Relaxed structures from a DFT study of the etch step (*Si)2SiCl2 → the surface without it + SiCl2(g) (SiCl2 leaving; once the site has reacted with 1 HCl) on Si(111), with one Cl on each top Si atom

They can include metastable forms and reference structures, such as a clean host or a free molecule. Learned potentials proposed many of the starting structures, and made any amorphous part.

A slab (Cl8H10Si53), relaxed in r2SCAN+rVV10 with the first 27 atoms held:
71
Lattice="11.531 0 0 -5.7655 9.9861 0 0 0 25" pbc="T T F"
H 1.921 1.11 6
H 5.765 1.11 6
H 9.609 1.11 6
H 0 4.439 6
H 3.843 4.439 6
H 7.687 4.439 6
H -1.922 7.767 6
H 1.921 7.767 6
H 5.765 7.767 6
Si 1.922 1.11 7.495
Si 5.765 1.11 7.495
Si 9.609 1.11 7.495
Si 0 4.438 7.495
Si 3.844 4.438 7.495
Si 7.687 4.438 7.495
Si -1.922 7.767 7.495
Si 1.922 7.767 7.495
Si 5.766 7.767 7.495
Si 0 0 8.28
Si 3.844 0 8.28
Si 7.687 0 8.28
Si -1.922 3.329 8.28
Si 1.922 3.329 8.28
Si 5.766 3.329 8.28
Si -3.844 6.657 8.28
Si 0 6.657 8.28
Si 3.844 6.657 8.28
Si 3.853 0.011 10.639
Si 7.69 0.001 10.632
Si 1.897 3.316 10.602
Si 5.751 3.334 10.632
Si 9.598 3.33 10.626
Si 3.842 6.642 10.632
Si -3.837 6.66 10.63
Si 0.015 6.659 10.638
Si 5.762 9.977 10.626
Si -0.021 2.206 11.411
Si 3.812 2.248 11.426
Si 7.674 2.225 11.414
Si 1.932 5.508 11.427
Si -1.907 5.552 11.411
Si 5.775 5.552 11.427
Si -3.833 8.886 11.411
Si 0.008 8.88 11.436
Si 3.844 8.861 11.413
Si -0.101 2.159 13.765
Si 7.65 2.257 13.769
Si 3.647 2.508 13.758
Si 2.081 5.227 13.757
Si -1.822 5.583 13.761
Si 5.931 5.634 13.775
Si 3.859 8.817 13.767
Si -3.762 8.94 13.762
Si 0.066 8.913 13.793
H 4.786 4.959 14.438
Si 9.511 1.047 14.545
Si 1.887 1.178 14.524
Si 5.645 1.287 14.522
Si 0.046 4.373 14.519
Si 7.808 4.473 14.54
Si 2.019 7.565 14.521
Si -1.851 7.805 14.543
Si 5.854 7.843 14.542
Cl 1.907 1.143 16.587
Cl 9.546 1.069 16.606
Cl 5.68 1.229 16.585
Cl 0.03 4.408 16.583
Cl 7.736 4.463 16.602
Cl 1.991 7.627 16.584
Cl -1.883 7.787 16.606
Cl 5.812 7.791 16.603
